Relaxed structures from a DFT study of interstitial Cl at the Cd core of the 30° Shockley partial in CdTe (F-43m)

They can include metastable forms and reference structures, such as a clean host or a free molecule. Learned potentials proposed many of the starting structures, and made any amorphous part.

The defect in the dipole's cell (Cd288ClTe288, net moment 1 μB), relaxed in r2SCAN:
577
Lattice="24.8616 -22.7179 1.0841 23.4425 22.7179 -1.3517 0 0 18.5481" pbc="T T T"
Cd 33.181 11.841 -0.658
Te 27.88 7.08 -0.471
Cd 22.487 8.003 -0.46
Cd 30.542 8.044 -0.537
Te 22.477 10.847 -0.486
Te 30.516 10.874 -0.549
Cd 17.085 11.788 -0.548
Cd 25.154 11.799 -0.488
Te 17.116 14.646 -0.525
Cd 19.81 15.572 -0.454
Cd 27.85 15.603 -0.493
Te 25.174 14.64 -0.448
Te 19.879 18.419 -0.352
Te 27.902 18.439 -0.395
Cd 22.572 19.378 -0.342
Cd 31.093 -3.344 0.098
Te 36.634 -4.158 0.217
Cd 36.605 -7.035 0.331
Cd 15.028 -3.282 0.343
Te 17.761 -8.052 0.351
Cd 12.411 -7.115 0.619
Cd 39.345 -3.271 0.635
Te 9.734 -8.057 0.747
Te 12.391 -4.31 0.7
Cd 7.138 -3.302 0.875
Te 47.617 -0.496 0.892
Te 39.578 -0.43 0.916
Te 7.259 -0.464 1.026
Cd 44.961 0.465 0.961
Cd 4.617 0.507 1.117
Te 4.888 3.336 1.345
Cd 7.601 4.266 1.361
Cd 39.905 4.302 1.36
Te 7.662 7.114 1.447
Te 39.914 7.122 1.425
Cd 10.375 8.003 1.548
Cd 37.037 0.612 1.613
Te 13.128 3.19 1.624
Te 37.217 3.404 1.612
Cd 34.543 8.093 1.633
Cd 13.071 11.817 1.634
Te 15.763 7.056 1.725
Te 34.531 10.91 1.65
Te 34.493 -0.51 1.811
Cd 15.78 4.199 1.772
Te 31.896 7.095 1.772
Cd 18.445 7.994 1.81
Cd 26.525 8.022 1.847
Te 18.444 10.847 1.772
Te 26.501 10.86 1.828
Cd 21.126 11.789 1.829
Cd 29.172 11.82 1.774
Te 29.179 14.653 1.819
Te 21.251 3.299 1.917
Te 29.298 3.283 1.934
Cd 23.923 4.236 1.946
Cd 31.94 4.264 1.861
Te 23.852 7.075 1.863
Te 21.155 14.635 1.863
Cd 23.837 15.588 1.872
Cd 26.584 19.401 1.931
Cd 13.645 0.344 2.049
Te 23.902 18.43 1.969
Cd 21.473 0.47 2.136
Cd 29.498 0.452 2.127
Te 18.825 -0.492 2.19
Te 26.835 -0.497 2.156
Te 24.362 -4.264 2.365
Te 32.494 -4.264 2.423
Cd 18.999 -3.316 2.432
Cd 27.035 -3.329 2.352
Te 21.723 -19.42 2.544
Cd 24.402 -18.447 2.467
Te 24.475 -15.61 2.545
Cd 27.159 -14.659 2.513
Te 27.177 -11.817 2.527
Cd 29.864 -10.883 2.54
Te 21.773 -8.042 2.541
Te 29.846 -8.037 2.486
Cd 24.446 -7.1 2.478
Cd 32.533 -7.112 2.544
Cd 35.185 -3.248 2.488
Cd 19.149 -14.651 2.643
Te 35.249 -11.853 2.614
Cd 21.811 -10.874 2.576
Te 16.363 -4.302 2.624
Te 19.137 -11.825 2.678
Te 37.943 -8.034 2.657
Cd 16.417 -7.12 2.679
Cd 13.771 -10.886 2.861
Te 13.753 -8.069 2.918
Cd 40.629 -7.097 2.87
Te 40.68 -4.238 2.96
Cd 11.115 -3.297 3.043
Cd 8.41 -7.1 3.074
Cd 43.399 -3.34 3.051
Te 8.441 -4.275 3.175
Te 11.188 -0.482 3.267
Te 43.598 -0.499 3.256
Cd 8.578 0.548 3.331
Te 3.308 -0.475 3.434
Cd 40.904 0.412 3.355
Cd 0.651 0.48 3.484
Te 41.171 3.259 3.648
Te 8.958 3.352 3.685
Cl 37.281 -0.741 3.808
Cd 38.588 8.073 3.759
Cd 11.721 4.212 3.861
Cd 35.889 4.351 3.949
Te 11.704 7.068 3.892
Te 35.905 7.16 3.933
Cd 14.401 7.981 4.038
Te 14.408 10.848 3.968
Cd 33.181 11.844 3.976
Te 17.209 3.292 4.125
Te 19.813 7.079 4.142
Cd 30.544 8.042 4.091
Te 22.477 10.856 4.149
Te 30.517 10.872 4.084
Cd 17.091 11.788 4.084
Cd 25.155 11.805 4.147
Te 17.122 14.642 4.093
Cd 27.85 15.609 4.143
Te 33.3 3.267 4.152
Cd 19.881 4.237 4.225
Cd 27.952 4.243 4.246
Te 27.881 7.078 4.163
Cd 22.493 8.014 4.177
Te 25.174 14.645 4.186
Cd 19.811 15.578 4.181
Te 27.905 18.445 4.238
Cd 33.541 0.421 4.337
Te 25.289 3.294 4.274
Te 19.878 18.424 4.281
Cd 22.57 19.382 4.293
Te 14.914 -0.513 4.535
Te 22.829 -0.486 4.466
Te 30.861 -0.504 4.453
Cd 17.536 0.488 4.526
Cd 25.486 0.463 4.459
Te 28.403 -4.266 4.682
Cd 23.01 -3.316 4.679
Cd 31.084 -3.338 4.709
Te 25.726 -19.402 4.778
Cd 28.416 -18.441 4.753
Te 28.497 -15.599 4.828
Cd 25.827 -10.879 4.844
Te 25.8 -8.04 4.8
Cd 28.48 -7.107 4.796
Te 20.351 -4.268 4.752
Te 36.618 -4.221 4.833
Cd 20.394 -18.464 4.867
Te 20.463 -15.629 4.95
Cd 23.139 -14.663 4.866
Cd 31.194 -14.668 4.856
Te 23.148 -11.826 4.89
Te 31.215 -11.819 4.861
Cd 33.915 -10.908 4.936
Te 33.912 -8.048 4.867
Cd 20.425 -7.097 4.861
Cd 15.027 -3.305 4.941
Cd 17.797 -10.883 5.005
Te 17.764 -8.06 4.992
Cd 36.593 -7.076 4.966
Te 15.122 -11.825 5.164
Cd 12.418 -7.12 5.25
Te 12.399 -4.307 5.341
Cd 39.309 -3.272 5.278
Te 9.737 -8.053 5.382
Cd 7.141 -3.297 5.504
Te 47.615 -0.493 5.523
Cd 44.951 0.461 5.582
Te 7.297 -0.46 5.662
Cd 12.472 0.343 5.748
Cd 4.648 0.503 5.759
Te 39.974 -0.521 5.898
Te 4.898 3.334 5.981
Cd 7.616 4.259 6.015
Cd 39.93 4.31 5.972
Cd 37.414 0.575 6.055
Te 7.667 7.107 6.097
Te 39.931 7.13 6.062
Te 13.028 3.181 6.174
Te 37.268 3.374 6.228
Cd 10.384 7.977 6.237
Cd 34.544 8.091 6.253
Te 34.534 10.908 6.282
Cd 13.066 11.807 6.278
Cd 15.739 4.097 6.413
Cd 31.955 4.255 6.45
Te 15.735 6.986 6.364
Te 31.9 7.087 6.399
Cd 18.407 7.965 6.449
Te 18.431 10.824 6.407
Cd 29.172 11.82 6.405
Te 23.855 7.08 6.498
Cd 26.527 8.025 6.478
Te 26.5 10.862 6.462
Cd 21.112 11.775 6.465
Te 21.151 14.624 6.496
Te 29.176 14.652 6.452
Cd 23.832 15.583 6.508
Te 21.259 3.301 6.558
Te 29.306 3.289 6.567
Cd 23.928 4.242 6.581
Te 23.902 18.426 6.601
Cd 26.584 19.4 6.566
Cd 29.503 0.459 6.747
Te 18.857 -0.49 6.845
Te 26.844 -0.492 6.785
Te 34.888 -0.467 6.756
Cd 21.5 0.473 6.779
Te 24.369 -4.258 7.004
Te 32.488 -4.255 7.045
Cd 27.043 -3.324 6.991
Cd 24.394 -18.449 7.098
Cd 27.158 -14.655 7.145
Te 29.85 -8.03 7.121
Cd 24.449 -7.094 7.115
Cd 18.987 -3.321 7.06
Cd 35.172 -3.303 7.079
Te 21.716 -19.422 7.176
Te 24.475 -15.61 7.177
Te 27.178 -11.813 7.162
Cd 21.817 -10.867 7.213
Cd 29.864 -10.877 7.172
Te 21.777 -8.036 7.18
Cd 32.54 -7.107 7.167
Cd 19.165 -14.645 7.278
Te 35.249 -11.872 7.268
Te 19.144 -11.82 7.316
Te 37.95 -8.049 7.295
Cd 16.416 -7.102 7.308
Te 16.349 -4.289 7.259
Cd 13.772 -10.881 7.489
Cd 40.651 -7.155 7.51
Te 13.754 -8.064 7.554
Te 40.707 -4.306 7.581
Cd 8.406 -7.101 7.711
Cd 43.405 -3.369 7.701
Cd 11.092 -3.271 7.661
Te 8.43 -4.277 7.811
Te 43.789 -0.541 7.98
Cd 8.655 0.456 7.997
Te 3.303 -0.476 8.059
Te 11.27 -0.52 8.078
Cd 0.646 0.484 8.112
Cd 41.232 0.567 8.175
Te 8.949 3.292 8.334
Te 41.22 3.375 8.318
Cd 38.587 8.086 8.378
Cd 11.72 4.056 8.527
Cd 35.897 4.346 8.527
Te 11.715 6.961 8.549
Te 35.909 7.158 8.554
Te 14.403 10.829 8.605
Cd 33.18 11.84 8.606
Cd 14.383 7.961 8.665
Cd 30.543 8.042 8.712
Te 30.515 10.872 8.716
Cd 17.091 11.762 8.726
Te 17.131 14.618 8.746
Te 17.18 3.248 8.767
Te 33.293 3.315 8.79
Te 19.804 7.062 8.771
Te 27.879 7.085 8.797
Cd 22.481 8.006 8.808
Te 22.473 10.85 8.783
Cd 25.15 11.802 8.78
Te 25.172 14.642 8.821
Cd 19.821 15.555 8.824
Cd 27.847 15.607 8.777
Te 25.292 3.299 8.908
Cd 19.844 4.215 8.85
Cd 27.951 4.252 8.872
Te 19.897 18.402 8.926
Te 27.901 18.442 8.874
Cd 22.587 19.369 8.936
Te 14.808 -0.575 8.994
Cd 33.476 0.496 9.015
Te 22.841 -0.484 9.11
Te 30.851 -0.506 9.086
Cd 17.413 0.406 9.134
Cd 25.497 0.469 9.089
Te 28.418 -4.258 9.321
Cd 23.01 -3.315 9.315
Cd 31.103 -3.34 9.349
Te 25.724 -19.399 9.41
Cd 28.415 -18.438 9.381
Te 25.809 -8.029 9.436
Cd 28.49 -7.1 9.433
Te 20.349 -4.259 9.386
Te 36.627 -4.18 9.449
Cd 20.462 -18.421 9.516
Te 28.494 -15.595 9.462
Cd 31.186 -14.653 9.488
Cd 23.168 -14.643 9.504
Te 23.162 -11.809 9.528
Te 31.217 -11.804 9.496
Cd 25.841 -10.867 9.482
Te 33.919 -8.017 9.501
Cd 20.426 -7.088 9.499
Te 20.49 -15.594 9.591
Cd 17.799 -10.873 9.638
Cd 33.913 -10.877 9.565
Te 17.763 -8.05 9.623
Cd 36.606 -7.057 9.585
Cd 15.027 -3.282 9.614
Te 15.123 -11.813 9.796
Cd 12.41 -7.115 9.886
Cd 39.35 -3.394 9.895
Te 9.733 -8.058 10.017
Te 12.389 -4.31 9.97
Cd 7.136 -3.3 10.147
Te 47.7 -0.51 10.197
Te 7.26 -0.462 10.299
Te 39.645 -0.523 10.304
Cd 45.071 0.475 10.306
Cd 4.619 0.51 10.386
Te 4.887 3.339 10.615
Cd 7.6 4.268 10.633
Cd 39.964 4.387 10.649
Te 7.663 7.117 10.721
Te 39.93 7.19 10.703
Cd 37.258 0.757 10.807
Cd 10.375 8.006 10.823
Te 13.126 3.189 10.898
Te 37.261 3.512 10.888
Cd 34.548 8.093 10.875
Te 34.534 10.911 10.914
Cd 13.071 11.815 10.91
Cd 15.778 4.197 11.047
Te 15.763 7.054 11.002
Te 31.895 7.114 11.033
Cd 29.17 11.827 11.035
Cd 31.934 4.291 11.086
Te 23.847 7.083 11.132
Cd 18.446 7.987 11.088
Cd 26.518 8.031 11.109
Te 18.446 10.84 11.053
Te 26.498 10.867 11.097
Cd 21.129 11.778 11.106
Te 21.163 14.624 11.142
Te 29.178 14.658 11.088
Te 21.244 3.304 11.185
Te 29.298 3.299 11.199
Cd 23.913 4.244 11.207
Cd 23.845 15.579 11.15
Te 23.914 18.421 11.248
Cd 26.594 19.398 11.208
Cd 13.644 0.343 11.32
Te 26.841 -0.489 11.418
Te 34.866 -0.499 11.361
Cd 21.459 0.475 11.394
Cd 29.494 0.471 11.377
Te 18.815 -0.491 11.458
Te 24.374 -4.254 11.64
Cd 27.047 -3.321 11.627
Cd 24.429 -18.437 11.745
Te 32.5 -4.247 11.692
Cd 35.2 -3.356 11.739
Cd 18.998 -3.314 11.704
Te 21.751 -19.408 11.829
Te 24.488 -15.6 11.82
Cd 27.172 -14.649 11.788
Te 27.186 -11.807 11.801
Cd 21.825 -10.858 11.849
Cd 29.872 -10.871 11.813
Te 21.782 -8.028 11.815
Te 29.857 -8.024 11.76
Cd 24.456 -7.089 11.752
Cd 32.546 -7.106 11.813
Cd 19.178 -14.621 11.916
Te 35.249 -11.849 11.89
Te 37.947 -8.032 11.925
Cd 16.417 -7.117 11.949
Te 16.362 -4.3 11.896
Te 19.149 -11.8 11.952
Cd 13.772 -10.88 12.124
Cd 40.65 -7.148 12.142
Te 13.753 -8.064 12.187
Te 40.712 -4.286 12.228
Cd 8.411 -7.098 12.345
Cd 43.426 -3.361 12.325
Cd 11.115 -3.296 12.314
Te 8.44 -4.273 12.447
Te 11.189 -0.481 12.541
Te 43.629 -0.513 12.554
Cd 41.004 0.509 12.618
Cd 8.579 0.551 12.605
Te 3.346 -0.48 12.722
Cd 0.702 0.488 12.791
Te 41.203 3.321 12.94
Te 8.959 3.355 12.958
Cd 38.584 8.112 13.034
Cd 11.722 4.215 13.135
Cd 35.856 4.401 13.217
Te 11.705 7.071 13.167
Te 35.899 7.202 13.201
Te 14.407 10.854 13.246
Cd 33.186 11.846 13.242
Cd 14.401 7.985 13.315
Cd 30.531 8.068 13.344
Te 17.209 3.293 13.4
Te 33.271 3.331 13.418
Te 19.815 7.078 13.421
Te 27.873 7.095 13.428
Te 22.481 10.853 13.429
Te 30.515 10.893 13.35
Cd 17.095 11.78 13.367
Cd 25.159 11.802 13.424
Te 17.127 14.636 13.384
Cd 27.855 15.606 13.419
Te 25.274 3.304 13.536
Cd 19.881 4.236 13.502
Cd 27.93 4.264 13.498
Cd 22.495 8.011 13.455
Te 25.179 14.642 13.466
Cd 19.82 15.565 13.459
Te 27.911 18.442 13.517
Cd 33.466 0.519 13.637
Te 19.893 18.412 13.558
Cd 22.585 19.374 13.571
Te 22.801 -0.487 13.726
Te 30.844 -0.498 13.706
Cd 25.447 0.474 13.694
Te 14.914 -0.511 13.806
Cd 17.536 0.489 13.8
Cd 28.433 -18.434 14.031
Te 20.351 -4.264 14.025
Te 28.419 -4.254 13.958
Cd 23.011 -3.315 13.951
Cd 31.102 -3.332 13.995
Te 25.744 -19.395 14.06
Te 28.506 -15.592 14.104
Cd 31.202 -14.659 14.131
Cd 23.157 -14.649 14.142
Te 31.222 -11.808 14.135
Cd 25.838 -10.869 14.118
Te 25.81 -8.03 14.074
Te 33.92 -8.028 14.143
Cd 20.428 -7.092 14.135
Cd 28.49 -7.098 14.072
Te 36.623 -4.187 14.111
Cd 20.445 -18.434 14.151
Te 20.478 -15.604 14.227
Te 23.159 -11.813 14.165
Cd 33.92 -10.893 14.211
Cd 36.605 -7.067 14.229
Cd 15.027 -3.304 14.214
Cd 17.801 -10.87 14.279
Te 17.765 -8.049 14.266
Te 15.12 -11.792 14.439
Cd 12.42 -7.118 14.523
Cd 39.339 -3.376 14.545
Te 12.399 -4.305 14.614
Te 9.739 -8.05 14.653
Cd 7.147 -3.298 14.78
Te 47.63 -0.499 14.804
Te 7.313 -0.461 14.943
Te 39.599 -0.506 14.901
Cd 44.981 0.47 14.872
Cd 12.474 0.345 15.021
Cd 4.667 0.505 15.051
Te 4.907 3.338 15.261
Cd 7.623 4.263 15.291
Cd 39.953 4.37 15.267
Te 39.925 7.176 15.337
Te 13.03 3.183 15.448
Te 7.671 7.113 15.371
Cd 37.217 0.76 15.49
Te 37.245 3.515 15.532
Cd 10.387 7.986 15.511
Cd 34.538 8.108 15.534
Te 15.738 6.988 15.639
Te 34.532 10.924 15.557
Cd 13.065 11.828 15.552
Cd 15.742 4.098 15.689
Cd 31.899 4.324 15.709
Te 31.88 7.141 15.663
Cd 18.41 7.967 15.729
Te 18.433 10.826 15.692
Te 26.504 10.861 15.74
Cd 21.116 11.773 15.745
Cd 29.175 11.82 15.685
Te 29.18 14.652 15.73
Te 21.26 3.3 15.834
Te 29.272 3.308 15.821
Te 23.858 7.079 15.776
Cd 26.53 8.025 15.758
Te 21.153 14.623 15.779
Cd 23.835 15.58 15.787
Cd 26.588 19.396 15.844
Cd 29.392 0.478 15.945
Cd 23.929 4.241 15.86
Te 23.905 18.423 15.884
Te 26.764 -0.503 16.027
Te 34.818 -0.502 15.965
Te 18.855 -0.489 16.12
Cd 21.499 0.473 16.056
Te 24.365 -4.262 16.276
Te 32.492 -4.245 16.334
Cd 18.986 -3.32 16.334
Cd 27.04 -3.329 16.266
Cd 24.414 -18.44 16.38
Cd 27.164 -14.651 16.421
Te 27.182 -11.809 16.437
Cd 29.868 -10.872 16.448
Te 29.855 -8.025 16.397
Cd 24.449 -7.096 16.389
Cd 35.191 -3.353 16.409
Te 21.736 -19.417 16.459
Te 24.48 -15.604 16.455
Te 35.252 -11.861 16.541
Cd 21.821 -10.863 16.487
Te 21.776 -8.033 16.454
Cd 32.543 -7.103 16.451
Te 16.348 -4.285 16.534
Cd 19.171 -14.628 16.555
Te 19.145 -11.806 16.591
Te 37.942 -8.022 16.573
Cd 16.417 -7.098 16.584
Cd 13.771 -10.87 16.773
Te 13.754 -8.055 16.832
Cd 40.643 -7.13 16.782
Te 40.698 -4.272 16.872
Cd 11.096 -3.273 16.937
Cd 8.411 -7.103 16.985
Cd 43.411 -3.36 16.959
Te 8.434 -4.279 17.088
Te 43.635 -0.515 17.169
Cd 41.019 0.507 17.215
Te 3.303 -0.479 17.337
Cd 8.664 0.458 17.28
Te 11.279 -0.52 17.354
Cd 0.648 0.483 17.399
Te 8.954 3.294 17.611
Te 41.195 3.322 17.561
Cd 38.579 8.088 17.677
Cd 11.723 4.06 17.802
Te 11.718 6.966 17.821
Te 35.892 7.183 17.843
Cd 35.858 4.376 17.888
Cd 14.385 7.97 17.936
Te 14.403 10.838 17.874
Te 17.184 3.248 18.043
Te 33.232 3.377 18.026
Te 19.809 7.061 18.049
Cd 33.223 0.573 18.089
Cd 19.85 4.213 18.13
Te 25.291 3.294 18.187
Cd 27.95 4.246 18.16
Te 14.814 -0.574 18.274
Te 30.672 -0.532 18.28
Te 22.835 -0.487 18.389
Cd 17.42 0.407 18.415
Cd 25.492 0.464 18.375
Te 28.405 -4.271 18.594
Cd 23.006 -3.319 18.588
Te 25.73 -19.401 18.693
Cd 28.42 -18.437 18.66
Te 28.495 -15.595 18.738
Te 25.8 -8.039 18.71
Cd 28.48 -7.11 18.71
Te 20.345 -4.262 18.66
Cd 20.431 -18.438 18.783
Cd 23.153 -14.654 18.78
Cd 31.187 -14.652 18.763
Te 23.153 -11.819 18.802
Te 31.219 -11.803 18.771
Cd 25.833 -10.877 18.757
Cd 33.914 -10.873 18.841
Te 33.922 -8.013 18.78
Cd 20.424 -7.091 18.775
Te 20.474 -15.608 18.864
Cd 17.796 -10.874 18.918
Te 15.12 -11.812 19.077
